Relaxed structures from a DFT study of Co(acac)2 adsorbed on hydroxylated α-Al2O3(0001), with 15.3 bridging OH per nm²

They can include metastable forms and reference structures, such as a clean host or a free molecule. Learned potentials proposed many of the starting structures, and made any amorphous part.

A slab (Al49C10CoH35O88, net moment 3 μB), relaxed in r2SCAN+rVV10 with the first 35 atoms held:
183
Lattice="12.5758 0 0 -6.2879 10.891 0 0 0 31" pbc="T T F"
Al 0.001 0 5
Al 8.085 1.556 5
Al 3.594 3.112 5
Al -0.897 4.668 5
Al 7.187 6.224 5
Al 2.696 7.78 5
Al -1.796 9.335 5
O 11.002 0.59 5.137
O 1.299 1.069 5.137
O 3.871 1.453 5.137
O 6.511 2.146 5.137
O 9.383 2.625 5.137
O -0.621 3.009 5.137
O 2.019 3.702 5.137
O 4.892 4.181 5.137
O 7.464 4.565 5.137
O -2.472 5.258 5.137
O 0.401 5.737 5.137
O 2.972 6.121 5.137
O 5.612 6.814 5.137
O -4.091 7.293 5.137
O -1.519 7.677 5.137
O 1.121 8.369 5.137
O 3.994 8.848 5.137
O 6.565 9.233 5.137
O -3.37 9.925 5.137
O -0.498 10.404 5.137
O 2.074 10.789 5.137
Al 5.391 1.038 6.002
Al 0.899 2.594 6.002
Al 8.984 4.149 6.002
Al 4.492 5.705 6.002
Al 0.001 7.261 6.002
Al -4.49 8.817 6.002
Al 3.594 10.373 6.002
Al 2.696 0.519 6.281
Al 10.78 2.075 6.281
Al 6.289 3.631 6.282
Al 1.798 5.187 6.28
Al -2.694 6.742 6.281
Al 5.39 8.299 6.281
Al 0.9 9.854 6.28
O 4.275 0.065 7.281
O 6.787 0.557 7.278
O 9.596 0.933 7.279
O -0.216 1.622 7.28
O 2.298 2.114 7.28
O 5.103 2.487 7.281
O 7.869 3.178 7.28
O 10.382 3.671 7.278
O 0.615 4.044 7.278
O 3.378 4.733 7.279
O 5.891 5.226 7.279
O 8.7 5.601 7.279
O -1.114 6.288 7.279
O 1.4 6.782 7.278
O 4.209 7.155 7.279
O 6.97 7.845 7.28
O -3.093 8.342 7.281
O -0.282 8.712 7.277
O 2.479 9.4 7.279
O 4.992 9.895 7.276
O -4.773 10.268 7.282
Al -0.897 4.666 8.149
Al 2.697 7.779 8.15
Al -1.792 9.336 8.145
Al 8.084 1.554 8.152
Al 3.593 3.111 8.152
Al 7.188 6.224 8.151
Al 6.286 10.889 8.151
Al 5.39 1.036 8.614
Al 0.895 2.593 8.611
Al 8.979 4.147 8.611
Al 4.49 5.702 8.611
Al 0.003 7.262 8.609
Al -4.491 8.824 8.615
Al 3.588 10.374 8.613
O -1.527 7.894 9.449
O 8.358 0.119 9.463
O 11.185 0.476 9.467
O 1.105 0.959 9.461
O 3.869 1.659 9.479
O 6.698 2.041 9.456
O 9.199 2.519 9.467
O -0.621 3.235 9.464
O 2.205 3.591 9.462
O 4.704 4.07 9.464
O 7.463 4.788 9.468
O -2.291 5.144 9.468
O 0.215 5.633 9.466
O 2.974 6.342 9.466
O 5.794 6.697 9.471
O 8.297 7.188 9.463
O 1.31 8.255 9.463
O 3.812 8.743 9.463
O 6.559 9.453 9.459
O -3.179 9.825 9.488
O -0.69 10.294 9.471
Al 2.67 0.525 10.4
Al 10.782 2.074 10.387
Al 6.287 3.623 10.389
Al 1.8 5.184 10.384
Al -2.699 6.739 10.378
Al 5.391 8.296 10.384
Al 0.91 9.849 10.413
Al 12.552 0.019 10.724
Al 8.067 1.569 10.723
Al 3.574 3.12 10.725
Al -0.921 4.689 10.72
Al 7.165 6.235 10.723
Al 2.677 7.8 10.717
Al -1.795 9.332 10.704
O -0.263 8.866 11.544
O 6.917 0.45 11.554
H 4.887 0.607 11.601
O 9.611 1.097 11.559
O -0.425 1.544 11.624
O 2.432 1.998 11.571
H 0.339 2.146 11.643
O 5.117 2.655 11.563
O 7.67 3.099 11.624
O -2.044 3.56 11.615
H 8.425 3.713 11.636
O 0.619 4.218 11.575
O 3.176 4.65 11.626
O 6.037 5.11 11.612
H 3.934 5.26 11.648
O 8.708 5.78 11.579
O -1.318 6.221 11.616
O 1.554 6.665 11.613
H -0.574 6.848 11.607
O 4.216 7.326 11.579
O 6.775 7.77 11.616
O -2.946 8.238 11.59
H 7.532 8.382 11.605
O 2.279 9.312 11.626
O 5.147 9.777 11.617
O -4.765 10.447 11.557
H 3.012 9.947 11.664
O -2.149 10.87 11.708
H -1.641 3.256 12.432
H 6.404 4.806 12.446
H 1.964 6.393 12.437
H -2.613 7.93 12.438
H 5.546 9.512 12.449
H 6.987 0.277 12.498
H 9.79 1.285 12.479
H 2.61 1.802 12.501
H 5.249 2.888 12.487
H 0.763 4.503 12.477
H 8.874 6.06 12.481
H 4.338 7.653 12.47
H -0.123 8.97 12.49
H -4.633 10.502 12.509
H 8.012 2.469 13.844
H 2.723 4.19 13.834
Co -2.176 10.618 13.793
H -0.423 6.358 13.947
H 6.636 7.841 13.879
O 5.917 0.601 14.15
O 3.285 1.505 14.215
O -1.214 8.938 14.205
O -3.924 9.772 14.174
C 6.172 1.763 14.581
C 3.827 2.587 14.616
C -1.725 7.857 14.647
C -4.114 8.592 14.611
C 7.621 2.097 14.798
C 5.203 2.758 14.815
C 2.9 3.748 14.823
C -3.098 7.647 14.848
C 7.035 8.19 14.84
C -0.756 6.743 14.916
H 8.169 1.197 15.077
H 1.949 3.396 15.224
H 5.54 3.709 15.206
H -3.4 6.686 15.243
H 6.456 9.056 15.164
H 0.115 7.137 15.441
H 3.327 4.511 15.472
H -1.202 5.928 15.483
H 7.758 2.872 15.551
H 6.944 7.385 15.568

A slab (Al49C10CoH35O88, net moment 3 μB), relaxed in r2SCAN+rVV10 with the first 35 atoms held:
183
Lattice="12.5758 0 0 -6.2879 10.891 0 0 0 31" pbc="T T F"
Al 0.001 0 5
Al 8.085 1.556 5
Al 3.594 3.112 5
Al -0.897 4.668 5
Al 7.187 6.224 5
Al 2.696 7.78 5
Al -1.796 9.335 5
O 11.002 0.59 5.137
O 1.299 1.069 5.137
O 3.871 1.453 5.137
O 6.511 2.146 5.137
O 9.383 2.625 5.137
O -0.621 3.009 5.137
O 2.019 3.702 5.137
O 4.892 4.181 5.137
O 7.464 4.565 5.137
O -2.472 5.258 5.137
O 0.401 5.737 5.137
O 2.972 6.121 5.137
O 5.612 6.814 5.137
O -4.091 7.293 5.137
O -1.519 7.677 5.137
O 1.121 8.369 5.137
O 3.994 8.848 5.137
O 6.565 9.233 5.137
O -3.37 9.925 5.137
O -0.498 10.404 5.137
O 2.074 10.789 5.137
Al 5.391 1.038 6.002
Al 0.899 2.594 6.002
Al 8.984 4.149 6.002
Al 4.492 5.705 6.002
Al 0.001 7.261 6.002
Al -4.49 8.817 6.002
Al 3.594 10.373 6.002
Al 2.696 0.519 6.281
Al 10.781 2.075 6.281
Al 6.29 3.631 6.281
Al 1.796 5.188 6.281
Al -2.693 6.742 6.282
Al 5.39 8.298 6.28
Al 0.899 9.854 6.281
O 4.273 0.069 7.282
O 6.787 0.563 7.281
O 9.599 0.933 7.278
O -0.215 1.621 7.278
O 2.296 2.116 7.279
O 5.106 2.489 7.283
O 7.87 3.176 7.28
O 10.384 3.667 7.28
O 0.613 4.044 7.28
O 3.376 4.734 7.28
O 5.893 5.224 7.278
O 8.699 5.597 7.28
O -1.114 6.291 7.279
O 1.399 6.784 7.277
O 4.209 7.156 7.277
O 6.973 7.843 7.279
O -3.091 8.339 7.279
O -0.283 8.715 7.278
O 2.48 9.4 7.279
O 4.993 9.892 7.276
O -4.775 10.268 7.279
Al 0 -0.001 8.144
Al 8.088 1.556 8.146
Al 3.589 3.114 8.149
Al -0.898 4.67 8.159
Al 7.19 6.219 8.151
Al 2.696 7.778 8.153
Al -1.793 9.337 8.152
Al 5.388 1.047 8.616
Al 0.895 2.598 8.611
Al 8.99 4.144 8.613
Al 4.489 5.708 8.609
Al -0.002 7.263 8.614
Al -4.491 8.808 8.608
Al 3.591 10.371 8.609
O 8.352 0.116 9.45
O 11.19 0.469 9.462
O 1.109 0.963 9.468
O 3.857 1.681 9.468
O 6.703 2.048 9.483
O 9.196 2.513 9.474
O -0.615 3.218 9.473
O 2.197 3.596 9.476
O 4.704 4.072 9.453
O 7.468 4.767 9.478
O -2.277 5.141 9.456
O 0.215 5.632 9.463
O 2.975 6.355 9.458
O 5.805 6.696 9.459
O 8.304 7.178 9.463
O -1.519 7.906 9.467
O 1.303 8.265 9.465
O 3.812 8.744 9.466
O 6.566 9.444 9.462
O -3.193 9.811 9.469
O -0.693 10.305 9.465
Al 2.686 0.52 10.37
Al 10.794 2.062 10.413
Al 6.268 3.634 10.399
Al 1.8 5.22 10.397
Al -2.68 6.729 10.384
Al 5.394 8.277 10.383
Al 0.89 9.854 10.387
Al 8.086 1.551 10.707
Al 3.583 3.153 10.716
Al -0.888 4.666 10.738
Al 7.18 6.226 10.723
Al 2.679 7.814 10.728
Al -1.827 9.357 10.726
Al 6.255 10.871 10.708
O 9.619 1.08 11.546
O 4.056 0.017 11.608
O 6.923 0.467 11.577
H 4.817 0.626 11.594
O -0.431 1.475 11.647
O 2.398 2.058 11.627
O 5.112 2.668 11.557
O -2.034 3.543 11.561
H 8.481 3.726 11.551
O 0.649 4.349 11.643
O 3.185 4.675 11.605
O 6.037 5.107 11.573
H 3.94 5.286 11.636
O 8.723 5.758 11.56
O -1.313 6.206 11.611
O 1.534 6.71 11.585
H -0.547 6.804 11.644
O 4.219 7.317 11.567
O 6.778 7.753 11.623
O -2.945 8.222 11.617
H 7.541 8.357 11.639
O -0.287 8.91 11.585
O 2.274 9.343 11.617
O 5.141 9.749 11.609
H 3.008 9.982 11.61
O -4.764 10.444 11.564
H 0.389 1.978 11.677
O 7.742 3.095 11.699
H 1.066 3.528 11.915
H 1.789 6.337 12.432
H -2.558 7.91 12.439
H 5.534 9.485 12.444
H 7.197 0.204 12.46
H 9.752 1.192 12.493
H 2.786 1.786 12.464
H 5.284 2.738 12.505
H -1.941 3.396 12.509
H 6.212 4.933 12.507
H 8.877 6.008 12.475
H 4.365 7.567 12.479
H -0.11 9.177 12.488
H -4.619 10.69 12.477
Co 7.89 3.037 13.803
H 3.97 0.252 13.864
H -0.686 5.257 13.854
H 6.429 7.408 13.861
H 3.089 9.513 13.948
O 6.067 2.174 14.127
O 8.694 1.26 14.224
O 9.668 3.819 14.155
O 6.994 4.751 14.229
C 8.152 0.186 14.644
C 5.808 1.016 14.567
C -2.655 4.99 14.584
C 7.564 5.82 14.631
C 6.772 0.019 14.821
C 4.359 0.687 14.794
C -1.207 5.301 14.815
C 8.946 5.977 14.818
C 6.655 6.993 14.851
C 2.796 9.933 14.915
H 3.805 1.599 15.018
H -3.288 6.934 15.19
H 0.138 9.968 15.224
H -1.058 6.284 15.257
H 5.723 6.655 15.306
H 3.692 10.302 15.415
H -0.776 4.535 15.462
H 7.115 7.769 15.46
H 2.329 9.147 15.507
H -2.063 10.851 15.594

A slab (Al49C10CoH35O88, net moment 3 μB), relaxed in r2SCAN+rVV10 with the first 35 atoms held:
183
Lattice="12.5758 0 0 -6.2879 10.891 0 0 0 31" pbc="T T F"
Al 0.001 0 5
Al 8.085 1.556 5
Al 3.594 3.112 5
Al -0.897 4.668 5
Al 7.187 6.224 5
Al 2.696 7.78 5
Al -1.796 9.335 5
O 11.002 0.59 5.137
O 1.299 1.069 5.137
O 3.871 1.453 5.137
O 6.511 2.146 5.137
O 9.383 2.625 5.137
O -0.621 3.009 5.137
O 2.019 3.702 5.137
O 4.892 4.181 5.137
O 7.464 4.565 5.137
O -2.472 5.258 5.137
O 0.401 5.737 5.137
O 2.972 6.121 5.137
O 5.612 6.814 5.137
O -4.091 7.293 5.137
O -1.519 7.677 5.137
O 1.121 8.369 5.137
O 3.994 8.848 5.137
O 6.565 9.233 5.137
O -3.37 9.925 5.137
O -0.498 10.404 5.137
O 2.074 10.789 5.137
Al 5.391 1.038 6.002
Al 0.899 2.594 6.002
Al 8.984 4.149 6.002
Al 4.492 5.705 6.002
Al 0.001 7.261 6.002
Al -4.49 8.817 6.002
Al 3.594 10.373 6.002
Al 2.696 0.519 6.281
Al 10.78 2.075 6.281
Al 6.29 3.631 6.281
Al 1.797 5.187 6.281
Al -2.694 6.742 6.281
Al 5.39 8.298 6.282
Al 0.899 9.854 6.28
O 4.276 0.065 7.279
O 6.79 0.558 7.277
O 9.598 0.932 7.279
O -0.216 1.622 7.279
O 2.297 2.119 7.281
O 5.108 2.49 7.278
O 7.869 3.177 7.28
O 10.382 3.671 7.276
O 0.617 4.045 7.282
O 3.377 4.733 7.281
O 5.889 5.225 7.278
O 8.698 5.601 7.279
O -1.115 6.289 7.28
O 1.4 6.781 7.281
O 4.205 7.154 7.281
O 6.971 7.845 7.28
O -3.092 8.338 7.278
O -0.283 8.712 7.278
O 2.479 9.4 7.279
O 4.993 9.893 7.279
O -4.775 10.268 7.279
Al 0.002 0.001 8.15
Al 3.598 3.113 8.146
Al -1.795 9.334 8.149
Al 8.087 1.555 8.15
Al -0.9 4.665 8.153
Al 7.186 6.221 8.152
Al 2.695 7.779 8.152
Al 5.391 1.039 8.61
Al 0.899 2.6 8.615
Al 8.978 4.151 8.614
Al 4.491 5.703 8.612
Al -0.003 7.261 8.611
Al -4.495 8.815 8.611
Al 3.591 10.371 8.61
O 3.863 1.671 9.449
O 8.364 0.119 9.466
O 11.184 0.474 9.471
O 1.11 0.962 9.46
O 6.699 2.031 9.465
O 9.201 2.519 9.463
O -0.625 3.23 9.46
O 2.212 3.603 9.483
O 4.701 4.073 9.473
O 7.459 4.787 9.463
O -2.289 5.143 9.468
O 0.207 5.627 9.461
O 2.972 6.327 9.48
O 5.798 6.707 9.457
O 8.3 7.186 9.467
O -1.519 7.902 9.465
O 1.306 8.26 9.462
O 3.805 8.738 9.464
O 6.564 9.455 9.467
O -3.189 9.811 9.466
O -0.683 10.301 9.466
Al 2.691 0.515 10.382
Al 10.781 2.074 10.383
Al 6.298 3.624 10.413
Al 1.772 5.192 10.399
Al -2.692 6.741 10.388
Al 5.388 8.291 10.386
Al 0.901 9.852 10.384
Al 12.555 0.012 10.721
Al 8.067 1.578 10.718
Al 3.591 3.104 10.707
Al -0.918 4.687 10.729
Al 7.168 6.236 10.721
Al 2.675 7.788 10.724
Al -1.82 9.357 10.719
O 5.126 2.638 11.545
O 6.953 0.439 11.622
H 4.803 0.627 11.62
O 9.608 1.104 11.579
O -0.41 1.547 11.613
O 2.433 2.013 11.575
H 0.349 2.158 11.595
O 7.668 3.09 11.626
O -2.037 3.553 11.618
O 0.63 4.226 11.56
O 6.018 5.118 11.559
H 4 5.267 11.558
O 8.71 5.764 11.56
O -1.324 6.212 11.625
O 1.532 6.667 11.568
H -0.562 6.817 11.646
O 4.217 7.325 11.567
O 6.77 7.766 11.624
O -2.943 8.226 11.614
H 7.525 8.38 11.633
O -0.281 8.891 11.581
O 2.28 9.318 11.625
O 5.138 9.778 11.612
H 3.041 9.926 11.643
O -4.769 10.443 11.578
O -2.223 10.884 11.616
H 8.402 3.725 11.663
O 3.248 4.65 11.703
H 7.394 0.153 12.425
H -1.639 3.288 12.45
H -2.536 7.923 12.43
H 5.511 9.479 12.445
H 9.732 1.431 12.47
H 2.71 1.739 12.454
H 5.256 2.773 12.489
H 0.795 4.282 12.508
H 6.132 4.96 12.502
H 8.891 5.956 12.479
H 1.691 6.49 12.504
H 4.349 7.592 12.481
H -0.162 9.212 12.475
H -4.589 10.719 12.478
Co 3.361 4.597 13.802
H 1.791 8.932 13.834
H 5.381 0.531 13.947
H -0.445 1.693 13.863
H 7.161 7.279 13.891
O 4.258 2.857 14.21
O 1.592 3.656 14.159
O 5.113 5.437 14.186
O 2.402 6.276 14.223
C 3.766 1.743 14.581
C 1.387 2.473 14.562
C 5.309 6.612 14.629
C 2.927 7.365 14.635
C 4.759 0.646 14.838
C 2.396 1.506 14.756
C -0.041 2.079 14.808
C 1.978 8.509 14.829
C 6.741 6.997 14.863
C 4.298 7.564 14.852
H 2.095 0.533 15.12
H -0.618 2.955 15.105
H -2.007 10.587 15.071
H 7.294 6.14 15.246
H 1.035 8.142 15.234
H 4.602 8.529 15.236
H 6.838 7.843 15.543
H 2.389 9.29 15.467
H -0.128 1.298 15.563
H 5.412 0.942 15.663

A slab (Al49C10CoH35O88, net moment 3 μB), relaxed in r2SCAN+rVV10 with the first 35 atoms held:
183
Lattice="12.5758 0 0 -6.2879 10.891 0 0 0 31" pbc="T T F"
Al 0.001 0 5
Al 8.085 1.556 5
Al 3.594 3.112 5
Al -0.897 4.668 5
Al 7.187 6.224 5
Al 2.696 7.78 5
Al -1.796 9.335 5
O 11.002 0.59 5.137
O 1.299 1.069 5.137
O 3.871 1.453 5.137
O 6.511 2.146 5.137
O 9.383 2.625 5.137
O -0.621 3.009 5.137
O 2.019 3.702 5.137
O 4.892 4.181 5.137
O 7.464 4.565 5.137
O -2.472 5.258 5.137
O 0.401 5.737 5.137
O 2.972 6.121 5.137
O 5.612 6.814 5.137
O -4.091 7.293 5.137
O -1.519 7.677 5.137
O 1.121 8.369 5.137
O 3.994 8.848 5.137
O 6.565 9.233 5.137
O -3.37 9.925 5.137
O -0.498 10.404 5.137
O 2.074 10.789 5.137
Al 5.391 1.038 6.002
Al 0.899 2.594 6.002
Al 8.984 4.149 6.002
Al 4.492 5.705 6.002
Al 0.001 7.261 6.002
Al -4.49 8.817 6.002
Al 3.594 10.373 6.002
Al 2.696 0.519 6.281
Al 10.78 2.074 6.281
Al 6.289 3.631 6.282
Al 1.798 5.187 6.28
Al -2.694 6.743 6.28
Al 5.39 8.299 6.28
Al 0.899 9.854 6.282
O 4.277 0.066 7.28
O 6.79 0.558 7.28
O 9.597 0.933 7.28
O -0.215 1.621 7.279
O 2.298 2.115 7.278
O 5.108 2.489 7.279
O 7.869 3.177 7.282
O 10.381 3.674 7.28
O 0.617 4.046 7.279
O 3.378 4.732 7.281
O 5.891 5.227 7.278
O 8.701 5.6 7.28
O -1.113 6.288 7.278
O 1.398 6.781 7.278
O 4.207 7.156 7.279
O 6.968 7.845 7.278
O -3.092 8.338 7.277
O -0.285 8.71 7.281
O 2.479 9.401 7.28
O 4.992 9.894 7.278
O -4.776 10.268 7.278
Al -0.895 4.668 8.144
Al 7.186 6.222 8.147
Al 2.695 7.778 8.15
Al 0 0 8.151
Al 8.087 1.556 8.154
Al 3.596 3.109 8.151
Al -1.797 9.335 8.154
Al 5.39 1.034 8.614
Al 0.898 2.594 8.612
Al 8.985 4.151 8.615
Al 4.487 5.705 8.612
Al -0.002 7.263 8.61
Al -4.494 8.822 8.607
Al 3.59 10.373 8.613
O -0.631 3.228 9.448
O 8.36 0.118 9.47
O 11.186 0.476 9.468
O 1.115 0.965 9.466
O 3.874 1.677 9.466
O 6.694 2.032 9.471
O 9.196 2.517 9.466
O 2.209 3.588 9.467
O 4.71 4.077 9.469
O 7.463 4.787 9.464
O -2.28 5.163 9.474
O 0.209 5.636 9.475
O 2.969 6.34 9.466
O 5.793 6.699 9.47
O 8.289 7.186 9.454
O -1.527 7.882 9.468
O 1.309 8.258 9.462
O 3.809 8.742 9.465
O 6.565 9.456 9.465
O -3.185 9.816 9.459
O -0.686 10.291 9.466
Al 2.7 0.516 10.385
Al 10.781 2.069 10.4
Al 6.292 3.629 10.389
Al 1.799 5.179 10.404
Al -2.717 6.751 10.379
Al 5.391 8.297 10.385
Al 0.895 9.848 10.4
Al 12.557 0.024 10.721
Al 8.066 1.569 10.726
Al 3.576 3.13 10.721
Al -0.904 4.659 10.703
Al 7.165 6.241 10.716
Al 2.675 7.794 10.715
Al -1.818 9.35 10.732
O 0.629 4.191 11.538
O -0.273 8.879 11.542
O 6.927 0.45 11.603
O 9.604 1.097 11.577
O -0.429 1.536 11.625
O 2.46 1.997 11.62
O 5.118 2.664 11.578
O 7.675 3.102 11.625
O -2.059 3.566 11.565
H 8.432 3.715 11.611
O 3.18 4.654 11.63
O 6.058 5.113 11.627
H 3.926 5.277 11.65
O 8.72 5.776 11.556
O 1.539 6.673 11.596
H -0.516 6.836 11.561
O 4.216 7.32 11.569
O 6.776 7.772 11.62
O -2.953 8.217 11.566
H 7.528 8.39 11.6
O 2.284 9.32 11.624
O 5.141 9.778 11.608
H 3.036 9.938 11.627
O -4.769 10.436 11.575
O -2.223 10.873 11.628
H 4.831 0.582 11.656
H 0.302 2.175 11.67
O -1.252 6.201 11.702
H 2.881 1.69 12.426
H 6.484 4.842 12.445
H 5.537 9.499 12.437
H 7.241 0.15 12.458
H 9.814 1.341 12.478
H 5.27 2.963 12.475
H -1.868 3.438 12.5
H 0.73 4.343 12.485
H 8.851 6.032 12.47
H 1.877 6.423 12.461
H 4.36 7.575 12.48
H -2.825 8.05 12.508
H -0.148 8.868 12.495
H -4.614 10.733 12.472
Co -1.145 6.132 13.806
H 8.204 2.631 13.871
H 2.036 9.562 13.909
H 2.93 4.008 13.952
H 7.18 8.146 13.969
O -2.245 4.471 14.182
O 0.442 5.017 14.197
O -2.835 7.174 14.181
O -0.109 7.79 14.159
C 9.149 4.36 14.625
C 1.553 5.412 14.689
C 8.625 6.784 14.668
C 1.063 7.856 14.65
C 8.635 2.962 14.825
C 2.567 4.335 14.933
C 8.295 5.445 14.898
C 1.882 6.749 14.937
C 7.614 7.86 14.934
C 1.61 9.236 14.866
H 9.459 2.299 15.09
H 0.803 9.916 15.14
H 7.321 5.229 15.318
H 2.088 3.484 15.418
H 2.856 6.951 15.364
H -4.467 8.734 15.358
H 3.411 4.683 15.527
H 7.855 2.913 15.584
H 6.814 7.523 15.591
H 2.395 9.259 15.621

The free adsorbate (C10CoH14O4, net moment 3 μB), relaxed in r2SCAN+rVV10:
29
C10CoH14O4
Co -0.003 0 -0.002
C 2.72 2.62 -1.8
C 1.626 2.114 -0.905
O 1.357 0.873 -1.03
C 0.993 2.999 -0.022
C -0.039 2.678 0.871
C -0.609 3.748 1.757
O -0.564 1.524 1.013
H 2.91 3.682 -1.669
H 2.451 2.423 -2.839
H 3.635 2.06 -1.598
H 1.332 4.025 -0.029
H -0.49 3.446 2.799
H -0.135 4.715 1.603
H -1.681 3.834 1.572
C -2.709 -2.652 -1.776
C -1.621 -2.129 -0.882
O -1.351 -0.891 -1.028
C -0.994 -2.998 0.021
C 0.033 -2.662 0.914
C 0.598 -3.717 1.821
O 0.557 -1.506 1.038
H -2.427 -2.481 -2.816
H -2.904 -3.71 -1.622
H -3.623 -2.083 -1.597
H -1.334 -4.024 0.03
H 0.484 -3.394 2.857
H 0.119 -4.684 1.687
H 1.67 -3.812 1.636
